Relaxed structures from a DFT study of CH3C(C)CH adsorbed on Ru(0001)

They can include metastable forms and reference structures, such as a clean host or a free molecule. Learned potentials proposed many of the starting structures, and made any amorphous part.

A slab (C4H4Ru64), relaxed in rev-vdW-DF2 with the first 32 atoms held:
72
Lattice="10.8425 0 0 -5.4212 9.3898 0 0 0 25" pbc="T T F"
Ru 0 1.565 6
Ru 2.711 1.565 6
Ru 5.421 1.565 6
Ru 8.132 1.565 6
Ru -1.355 3.912 6
Ru 1.355 3.912 6
Ru 4.066 3.912 6
Ru 6.777 3.912 6
Ru -2.711 6.26 6
Ru 0 6.26 6
Ru 2.711 6.26 6
Ru 5.421 6.26 6
Ru -4.066 8.607 6
Ru -1.355 8.607 6
Ru 1.355 8.607 6
Ru 4.066 8.607 6
Ru 1.355 0.783 8.138
Ru 4.066 0.783 8.138
Ru 6.777 0.783 8.138
Ru 9.487 0.783 8.138
Ru 0 3.13 8.138
Ru 2.711 3.13 8.138
Ru 5.421 3.13 8.138
Ru 8.132 3.13 8.138
Ru -1.355 5.477 8.138
Ru 1.355 5.477 8.138
Ru 4.066 5.477 8.138
Ru 6.777 5.477 8.138
Ru -2.711 7.825 8.138
Ru 0 7.825 8.138
Ru 2.711 7.825 8.138
Ru 5.421 7.825 8.138
Ru 1.369 3.901 10.245
Ru -2.713 6.254 10.245
Ru 0.018 1.554 10.268
Ru 2.714 1.57 10.282
Ru 5.428 1.563 10.268
Ru 8.141 1.562 10.269
Ru -1.353 3.911 10.278
Ru 4.061 3.905 10.277
Ru 6.786 3.911 10.269
Ru -0.006 6.255 10.266
Ru 2.73 6.26 10.263
Ru 5.438 6.254 10.273
Ru -4.059 8.596 10.272
Ru -1.35 8.595 10.278
Ru 1.356 8.6 10.276
Ru 4.066 8.603 10.266
Ru 1.368 0.723 12.333
Ru 4.06 0.791 12.334
Ru 6.782 0.785 12.326
Ru 9.493 0.781 12.334
Ru 5.397 3.13 12.336
Ru 8.144 3.125 12.339
Ru 4.115 5.499 12.328
Ru 6.799 5.466 12.331
Ru -2.716 7.825 12.325
Ru 2.739 7.837 12.329
Ru 5.416 7.816 12.326
Ru -0.094 3.054 12.376
Ru 2.777 3.092 12.431
Ru -1.344 5.465 12.419
Ru 1.379 5.563 12.37
Ru 0.009 7.862 12.352
C 1.303 3.843 13.56
C -0.09 5.769 14.032
C 0.988 4.921 14.469
H -0.26 6.649 14.682
H 2.834 4.857 15.577
C 1.796 5.194 15.706
H 1.79 6.265 15.954
H 1.363 4.639 16.555

A slab (C4H4Ru64), relaxed in rev-vdW-DF2 with the first 32 atoms held:
72
Lattice="10.8425 0 0 -5.4212 9.3898 0 0 0 25" pbc="T T F"
Ru 0 1.565 6
Ru 2.711 1.565 6
Ru 5.421 1.565 6
Ru 8.132 1.565 6
Ru -1.355 3.912 6
Ru 1.355 3.912 6
Ru 4.066 3.912 6
Ru 6.777 3.912 6
Ru -2.711 6.26 6
Ru 0 6.26 6
Ru 2.711 6.26 6
Ru 5.421 6.26 6
Ru -4.066 8.607 6
Ru -1.355 8.607 6
Ru 1.355 8.607 6
Ru 4.066 8.607 6
Ru 1.355 0.783 8.138
Ru 4.066 0.783 8.138
Ru 6.777 0.783 8.138
Ru 9.487 0.783 8.138
Ru 0 3.13 8.138
Ru 2.711 3.13 8.138
Ru 5.421 3.13 8.138
Ru 8.132 3.13 8.138
Ru -1.355 5.477 8.138
Ru 1.355 5.477 8.138
Ru 4.066 5.477 8.138
Ru 6.777 5.477 8.138
Ru -2.711 7.825 8.138
Ru 0 7.825 8.138
Ru 2.711 7.825 8.138
Ru 5.421 7.825 8.138
Ru 6.783 3.916 10.241
Ru -4.066 8.6 10.245
Ru 4.089 8.588 10.229
Ru 0.009 1.557 10.262
Ru 2.706 1.554 10.28
Ru 5.427 1.572 10.268
Ru 8.143 1.563 10.284
Ru -1.363 3.919 10.268
Ru 1.382 3.917 10.252
Ru 4.075 3.91 10.285
Ru 0.006 6.249 10.267
Ru -2.704 6.254 10.28
Ru 2.711 6.263 10.27
Ru 5.428 6.25 10.274
Ru -1.351 8.605 10.265
Ru 1.368 8.606 10.265
Ru 4.082 0.771 12.328
Ru 6.737 0.765 12.332
Ru 2.754 3.142 12.342
Ru 5.451 3.134 12.328
Ru -1.357 5.531 12.342
Ru 1.364 5.505 12.327
Ru 4.071 5.5 12.332
Ru 6.792 5.471 12.33
Ru 0.003 7.823 12.326
Ru 2.725 7.848 12.326
Ru 5.428 7.834 12.32
Ru -2.715 7.854 12.328
Ru 9.424 0.748 12.394
Ru 1.369 0.813 12.43
Ru 8.14 3.11 12.443
Ru 0.06 3.201 12.396
C 9.516 2.252 13.685
C 1.063 2.068 14.042
C -0.204 2.567 14.522
H 1.928 2.381 14.661
C -0.329 3.428 15.748
H -1.181 4.115 15.655
H 0.588 4.008 15.922
H -0.503 2.788 16.628
